Relaxed surfaces of CaB2C16 (Cmmm)

Miller indices refer to the conventional cell with roughly a = 7.5 Å, b = 13.0 Å, c = 4.5 Å. A slab's termination, or an adsorbate's site, needn't be the most stable one. Unless it was free, the lattice is the bulk crystal's, which may come from another functional.

A (001) slab (6 B, 48 C and 3 Ca atoms), relaxed in r2SCAN with the first 19 atoms held:
57
Lattice="7.5281 0 0 3.764 6.5328 0 0 0 26.2639" pbc="T T F"
C 1.314 0.716 12.008
C 3.764 0.729 12.008
C 6.214 0.716 12.008
C 2.531 1.451 12.008
C 4.997 1.451 12.008
B 7.528 1.473 12.008
C 2.511 2.885 12.008
C 5.017 2.885 12.008
C 7.528 2.971 12.008
C 3.764 3.562 12.008
C 6.275 3.648 12.008
C 8.781 3.648 12.008
B 3.764 5.06 12.008
C 6.295 5.082 12.008
C 8.761 5.082 12.008
C 5.078 5.817 12.008
C 7.528 5.804 12.008
C 9.978 5.817 12.008
Ca 0 0 14.256
C 1.319 0.71 7.516
C 6.209 0.71 7.516
C 2.527 1.447 7.548
C 5.001 1.447 7.548
B 7.528 1.462 7.466
C 2.511 2.887 7.541
C 5.017 2.887 7.541
C 7.528 2.966 7.527
C 3.764 3.567 7.527
C 6.275 3.646 7.541
C 8.781 3.646 7.541
B 3.764 5.071 7.466
C 6.291 5.086 7.548
C 8.765 5.086 7.548
C 5.083 5.823 7.516
C 9.973 5.823 7.516
C 3.764 0.727 7.551
C 7.528 5.805 7.551
Ca 0 0 9.72
C 1.314 0.716 16.539
C 6.214 0.716 16.539
B 7.528 1.474 16.541
B 3.764 5.059 16.541
C 5.079 5.817 16.539
C 9.978 5.817 16.539
C 3.764 0.729 16.566
C 2.532 1.451 16.562
C 4.996 1.451 16.562
C 2.511 2.884 16.568
C 5.017 2.884 16.568
C 7.528 2.972 16.569
C 3.764 3.561 16.569
C 6.275 3.648 16.568
C 8.781 3.648 16.568
C 6.296 5.082 16.562
C 8.76 5.082 16.562
C 7.528 5.803 16.566
Ca 0 0 18.689

A (001) slab (12 B, 96 C and 6 Ca atoms), relaxed in r2SCAN:
114
Lattice="7.5396 0 0 0.023 13.0456 0 0 0 28.5127" pbc="T T F"
Ca 0 0 7.911
B 2.517 5.794 9.545
B 5.046 7.252 9.545
C 1.216 5.047 9.634
C 3.823 5.029 9.591
C 6.298 5.058 9.649
C 5.055 5.739 9.584
C 7.537 5.79 9.638
C 0.025 7.256 9.638
C 2.508 7.307 9.584
C 1.264 7.988 9.649
C 3.74 8.016 9.591
C 6.346 7.998 9.634
C 2.538 2.911 9.723
C 5.03 2.903 9.733
C 1.251 3.622 9.708
C 3.792 3.614 9.678
C 6.292 3.63 9.716
C 1.27 9.416 9.716
C 3.77 9.432 9.678
C 6.312 9.424 9.708
C 2.532 10.143 9.733
C 5.024 10.134 9.723
C 3.788 0.735 9.796
C 2.575 1.488 9.794
C 5.019 1.471 9.806
C 7.538 2.923 9.776
C 0.025 10.123 9.776
C 2.544 11.574 9.806
C 4.987 11.557 9.794
C 3.775 12.31 9.796
B 1.284 0.74 9.929
C 6.259 0.784 9.918
C 7.506 1.505 9.91
C 0.056 11.541 9.91
C 1.303 12.262 9.918
B 6.279 12.305 9.929
Ca 3.781 6.523 11.823
Ca 0 0 12.179
C 3.817 5.025 14.122
C 5.058 5.74 14.111
B 2.504 5.787 14.106
C 2.505 7.305 14.111
B 5.058 7.259 14.106
C 3.745 8.021 14.122
C 1.246 3.616 14.247
C 3.788 3.605 14.212
C 6.292 3.625 14.245
C 1.207 5.039 14.177
C 6.302 5.053 14.174
C 7.534 5.787 14.171
C 0.028 7.259 14.171
C 1.26 7.992 14.174
C 6.355 8.007 14.177
C 1.27 9.42 14.245
C 3.775 9.441 14.212
C 6.317 9.43 14.247
C 3.787 0.736 14.342
C 2.574 1.484 14.336
C 5.019 1.47 14.339
C 2.536 2.907 14.266
C 5.029 2.898 14.267
C 7.533 2.918 14.301
C 0.029 10.127 14.301
C 2.534 10.148 14.267
C 5.027 10.139 14.266
C 2.544 11.576 14.339
C 4.989 11.562 14.336
C 3.776 12.309 14.342
B 1.277 0.736 14.406
C 6.263 0.783 14.402
C 7.504 1.498 14.391
C 0.059 11.548 14.391
C 1.3 12.263 14.402
B 6.286 12.309 14.406
Ca 3.781 6.523 16.334
Ca 0 0 16.69
C 3.814 5.018 18.602
C 5.062 5.739 18.595
B 2.497 5.782 18.583
C 2.501 7.307 18.595
B 5.065 7.263 18.583
C 3.748 8.028 18.602
C 3.783 3.6 18.736
C 1.206 5.034 18.719
C 6.302 5.052 18.706
C 7.533 5.787 18.717
C 0.03 7.258 18.717
C 1.26 7.994 18.706
C 6.357 8.011 18.719
C 3.78 9.446 18.736
C 2.53 2.901 18.804
C 5.028 2.893 18.797
C 7.528 2.909 18.835
C 1.243 3.611 18.789
C 6.29 3.62 18.779
C 1.272 9.425 18.779
C 6.32 9.434 18.789
C 0.034 10.137 18.835
C 5.032 10.144 18.804
C 2.534 10.153 18.797
C 3.784 0.733 18.874
C 6.266 0.784 18.929
C 2.565 1.475 18.878
C 5.023 1.465 18.864
C 7.498 1.494 18.921
C 0.064 11.552 18.921
C 2.54 11.581 18.864
C 4.998 11.57 18.878
C 1.296 12.262 18.929
C 3.779 12.312 18.874
B 1.265 0.729 18.968
B 6.298 12.316 18.968
Ca 3.781 6.523 20.601
